Relaxed structures: I-42d AgAlSe2(110) on Fd-3m Si(111)

2 cells of AgAlSe2(110) on 7 of Si(111), with [1-11] along [1-21]; the film is strained by +0.7% and −3.4% in the plane and +1.5% along its normal. The learned potential PET-MAD placed the film on the substrate, for up to three pairs of terminations. DFT then relaxed up to 6 Å on each side of the interface, with the rest of the substrate held and the rest of the film rigid, and the same atoms of each slab alone.

The strained slab of I-42d AgAlSe2(110) alone (18 Ag, 18 Al and 36 Se atoms), relaxed in r2SCAN+rVV10:
72
Lattice="0 6.6516 0 -13.441 -3.3258 0 0 0 32" pbc="T T F"
Se -4.15 1.069 6.844
Se -10.871 2.732 6.843
Se -7.106 -1.437 7.524
Se -0.385 3.551 7.524
Ag -9.653 -1.979 8.021
Al -6.062 0.626 8.005
Al -12.783 2.29 8.005
Ag -2.932 3.01 8.02
Ag -3.401 0.302 9.214
Ag -10.121 1.964 9.213
Se -0.646 0.274 9.476
Se -7.367 1.936 9.476
Al -13.261 -0.813 9.583
Al -6.541 4.175 9.582
Se -10.884 -0.554 9.819
Se -4.163 4.435 9.819
Se -7.492 -1.467 11.544
Se -0.771 3.522 11.544
Al -9.867 -1.57 11.725
Al -3.147 3.419 11.724
Ag -6.438 0.972 11.794
Se -3.821 1.139 11.809
Ag -13.158 2.635 11.794
Se -10.541 2.802 11.808
Se -10.611 -0.497 13.708
Se -3.891 4.492 13.708
Ag -13.23 -0.701 13.824
Ag -6.51 4.288 13.824
Al -3.171 0.09 13.871
Al -9.892 1.753 13.871
Se -0.794 0.196 14.028
Se -7.514 1.859 14.028
Se -4.153 1.032 15.834
Se -10.874 2.694 15.834
Ag -9.868 -1.526 16.036
Al -6.53 0.921 15.991
Al -13.251 2.584 15.991
Ag -3.147 3.463 16.036
Se -7.249 -1.329 16.154
Se -0.529 3.659 16.154
Se -0.531 0.335 17.995
Se -7.251 1.998 17.995
Ag -3.15 0.131 18.111
Ag -9.87 1.794 18.111
Al -13.252 -0.741 18.159
Al -6.531 4.248 18.159
Se -10.874 -0.636 18.315
Se -4.154 4.353 18.315
Se -7.501 -1.482 20.158
Se -0.78 3.506 20.158
Al -9.893 -1.583 20.262
Ag -6.468 0.95 20.29
Ag -13.188 2.613 20.29
Al -3.172 3.406 20.262
Se -3.851 1.145 20.432
Se -10.572 2.808 20.432
Se -10.708 -0.475 22.204
Se -3.987 4.514 22.204
Al -3.099 0.064 22.448
Al -9.82 1.727 22.448
Se -0.703 0.293 22.542
Se -7.424 1.956 22.542
Ag -13.38 -0.404 22.674
Ag -6.66 4.585 22.674
Ag -9.38 -1.774 24.006
Al -6.296 0.434 23.962
Al -13.016 2.097 23.962
Ag -2.659 3.215 24.006
Se -4.039 0.939 24.432
Se -10.759 2.602 24.432
Se -7.156 -1.32 25.141
Se -0.436 3.669 25.141
